Relaxed structures: Fm-3m Ir(111) on P-3m1 SrMg2N2(10-11)

12 cells of Ir(111) on 3 of SrMg2N2(10-11), with [2-31] along [2-1-1-3]; the film is strained by +3.2% and −3.2% in the plane and +0.1% along its normal. The learned potential PET-MAD placed the film on the substrate, for up to three pairs of terminations. DFT then relaxed up to 6 Å on each side of the interface, with the rest of the substrate held and the rest of the film rigid, and the same atoms of each slab alone.

The interface (Ir72Mg42N42Sr21), relaxed in r2SCAN+rVV10:
177
Lattice="1.8013 7.0607 0 -10.808 0 0 0 0 44.8" pbc="T T F"
Mg -7.209 2.776 6.609
Mg -3.606 2.776 6.609
Mg -0.004 2.776 6.609
N -9.009 3.717 7.116
N -5.406 3.717 7.116
N -1.804 3.717 7.116
Sr -7.202 5.916 7.071
Sr -3.6 5.916 7.071
Sr 0.003 5.916 7.071
N -7.207 0.815 7.52
N -3.604 0.815 7.52
N -0.002 0.815 7.52
Mg -9.01 1.743 8.2
Mg -5.407 1.743 8.2
Mg -1.805 1.743 8.2
Mg -9.008 4.224 9.195
Mg -5.405 4.224 9.195
Mg -1.802 4.224 9.195
N -7.206 5.171 9.885
N -3.603 5.171 9.885
N -0.001 5.171 9.885
Sr -7.205 0.129 10.075
Sr -3.603 0.129 10.075
Sr 0 0.129 10.075
N -9.007 2.227 10.254
N -5.404 2.227 10.254
N -1.802 2.227 10.254
Mg -7.206 3.183 10.893
Mg -3.604 3.183 10.893
Mg -0.001 3.183 10.893
Mg -7.205 5.588 12.027
Mg -3.603 5.588 12.027
Mg 0 5.588 12.027
N -9.007 6.552 12.712
N -5.404 6.552 12.712
N -1.801 6.552 12.712
Sr -9.007 1.546 12.859
Sr -5.404 1.546 12.859
Sr -1.801 1.546 12.859
N -7.205 3.601 13.006
N -3.603 3.601 13.006
N 0 3.601 13.006
Mg -9.007 4.564 13.691
Mg -5.404 4.564 13.691
Mg -1.801 4.564 13.691
Mg -9.007 6.967 14.826
Mg -5.404 6.967 14.826
Mg -1.801 6.967 14.826
N -9.007 0.87 15.511
N -5.404 0.87 15.511
N -1.801 0.87 15.511
Sr -7.205 2.925 15.658
Sr -3.603 2.925 15.658
Sr 0 2.925 15.658
N -9.007 4.98 15.805
N -5.404 4.98 15.805
N -1.801 4.98 15.805
Mg -7.205 5.943 16.49
Mg -3.603 5.943 16.49
Mg 0 5.943 16.49
Mg -9.007 1.285 17.625
Mg -5.404 1.285 17.625
Mg -1.801 1.285 17.625
N -7.205 2.248 18.31
N -3.603 2.248 18.31
N 0 2.248 18.31
Sr -9.007 4.303 18.457
Sr -5.404 4.303 18.457
Sr -1.801 4.303 18.457
N -7.205 6.359 18.604
N -3.603 6.359 18.604
N 0 6.359 18.604
Mg -7.205 0.261 19.289
Mg -3.603 0.261 19.289
Mg 0 0.261 19.289
Mg -7.19 2.66 20.419
Mg -3.609 2.663 20.431
Mg -0.011 2.659 20.453
N -5.405 3.634 20.998
N -9.001 3.533 21.117
N -1.809 3.562 21.125
Sr -7.194 5.719 21.249
Sr -3.611 5.756 21.241
Sr -0.004 5.733 21.261
N -7.21 0.672 21.411
N -3.595 0.677 21.422
N -0.004 0.676 21.468
Mg -8.994 1.56 22.066
Mg -5.41 1.594 22.127
Mg -1.811 1.589 22.135
Mg -5.392 4.079 23.018
Mg -8.962 4.079 23.118
Mg -1.853 4.165 23.115
N -7.194 5.029 23.697
N -3.62 5.07 23.708
N 0.011 5.053 23.658
N -5.379 2.23 24.102
Sr -9.001 6.788 24.394
Sr -1.895 7.039 24.419
N -1.73 2.157 24.484
Sr -5.338 6.912 24.454
N -9.056 2.229 24.56
Mg -0.053 3.468 24.906
Mg -6.963 3.335 24.981
Mg -3.82 3.381 24.997
Ir -1.689 1.893 26.425
Ir -9.138 2.058 26.476
Ir -0.042 0.134 27.391
Ir -6.71 2.006 27.408
Ir -4.053 1.978 27.401
Ir 0.199 4.184 27.414
Ir -2.453 4.32 27.375
Ir -5.221 4.429 27.354
Ir -7.97 4.462 27.394
Ir -3.653 6.692 27.409
Ir -0.92 6.652 27.381
Ir -6.465 6.761 27.391
Ir -3.848 3.583 29.531
Ir 0.38 5.946 29.528
Ir -5.364 1.225 29.564
Ir -2.638 1.235 29.555
Ir -8.064 1.25 29.586
Ir -9.275 3.57 29.58
Ir -6.578 3.596 29.56
Ir -1.148 3.56 29.563
Ir -5.062 5.95 29.566
Ir -2.332 5.939 29.569
Ir -7.765 5.979 29.577
Ir 0.054 1.265 29.656
Ir -5.226 2.802 31.747
Ir -6.731 0.439 31.777
Ir -4.035 0.443 31.777
Ir -1.334 0.445 31.771
Ir -9.423 0.46 31.785
Ir -7.924 2.808 31.77
Ir -2.533 2.792 31.755
Ir 0.177 2.823 31.777
Ir -3.73 5.14 31.756
Ir -9.131 5.163 31.759
Ir -6.434 5.151 31.769
Ir -1.02 5.164 31.763
Ir -9.301 2.008 33.982
Ir -6.599 2.008 33.982
Ir -3.897 2.008 33.982
Ir -1.195 2.008 33.982
Ir -7.8 4.362 33.982
Ir -5.098 4.362 33.982
Ir -2.396 4.362 33.982
Ir 0.306 4.362 33.982
Ir -9.001 6.715 33.982
Ir -6.299 6.715 33.982
Ir -3.597 6.715 33.982
Ir -0.895 6.715 33.982
Ir -7.969 1.219 36.178
Ir -5.268 1.219 36.178
Ir -2.566 1.219 36.178
Ir 0.137 1.219 36.178
Ir -9.17 3.572 36.178
Ir -6.468 3.572 36.178
Ir -3.766 3.572 36.178
Ir -1.064 3.572 36.178
Ir -7.669 5.926 36.178
Ir -4.967 5.926 36.178
Ir -2.265 5.926 36.178
Ir 0.437 5.926 36.178
Ir -9.34 0.428 38.337
Ir -6.638 0.428 38.337
Ir -3.936 0.428 38.337
Ir -1.234 0.428 38.337
Ir -7.838 2.781 38.337
Ir -5.136 2.781 38.337
Ir -2.434 2.781 38.337
Ir 0.268 2.781 38.337
Ir -9.039 5.135 38.337
Ir -6.337 5.135 38.337
Ir -3.635 5.135 38.337
Ir -0.933 5.135 38.337

The strained slab of Fm-3m Ir(111) alone (Ir72), relaxed in r2SCAN+rVV10:
72
Lattice="1.8013 7.0607 0 -10.808 0 0 0 0 24" pbc="T T F"
Ir -9.427 2.011 6.533
Ir -6.725 2.011 6.533
Ir -4.023 2.011 6.533
Ir -1.321 2.011 6.533
Ir -7.926 4.364 6.533
Ir -5.224 4.364 6.533
Ir -2.522 4.364 6.533
Ir 0.18 4.364 6.533
Ir -6.425 6.718 6.533
Ir -3.723 6.718 6.533
Ir -1.021 6.718 6.533
Ir 1.681 6.718 6.533
Ir -8.086 1.214 8.696
Ir -5.384 1.214 8.696
Ir -2.682 1.214 8.696
Ir 0.02 1.214 8.696
Ir -9.287 3.568 8.696
Ir -6.585 3.568 8.696
Ir -3.883 3.568 8.696
Ir -1.181 3.568 8.696
Ir -7.786 5.921 8.696
Ir -5.084 5.921 8.696
Ir -2.382 5.921 8.696
Ir 0.32 5.921 8.696
Ir -9.471 0.439 10.901
Ir -6.769 0.439 10.901
Ir -4.067 0.439 10.901
Ir -1.365 0.439 10.901
Ir -7.97 2.792 10.901
Ir -5.268 2.792 10.901
Ir -2.566 2.792 10.901
Ir 0.136 2.792 10.901
Ir -9.171 5.146 10.901
Ir -6.469 5.146 10.901
Ir -3.767 5.146 10.901
Ir -1.065 5.146 10.901
Ir -9.337 1.99 13.115
Ir -6.635 1.99 13.115
Ir -3.933 1.99 13.115
Ir -1.231 1.99 13.115
Ir -7.836 4.343 13.115
Ir -5.134 4.343 13.115
Ir -2.432 4.343 13.115
Ir 0.27 4.343 13.115
Ir -9.037 6.697 13.115
Ir -6.335 6.697 13.115
Ir -3.633 6.697 13.115
Ir -0.931 6.697 13.115
Ir -8.006 1.2 15.311
Ir -5.304 1.2 15.311
Ir -2.602 1.2 15.311
Ir 0.1 1.2 15.311
Ir -9.207 3.554 15.311
Ir -6.505 3.554 15.311
Ir -3.803 3.554 15.311
Ir -1.101 3.554 15.311
Ir -7.705 5.907 15.311
Ir -5.003 5.907 15.311
Ir -2.301 5.907 15.311
Ir 0.401 5.907 15.311
Ir -9.376 0.409 17.471
Ir -6.674 0.409 17.471
Ir -3.972 0.409 17.471
Ir -1.27 0.409 17.471
Ir -7.875 2.763 17.471
Ir -5.173 2.763 17.471
Ir -2.471 2.763 17.471
Ir 0.231 2.763 17.471
Ir -9.075 5.117 17.471
Ir -6.373 5.117 17.471
Ir -3.671 5.117 17.471
Ir -0.969 5.117 17.471
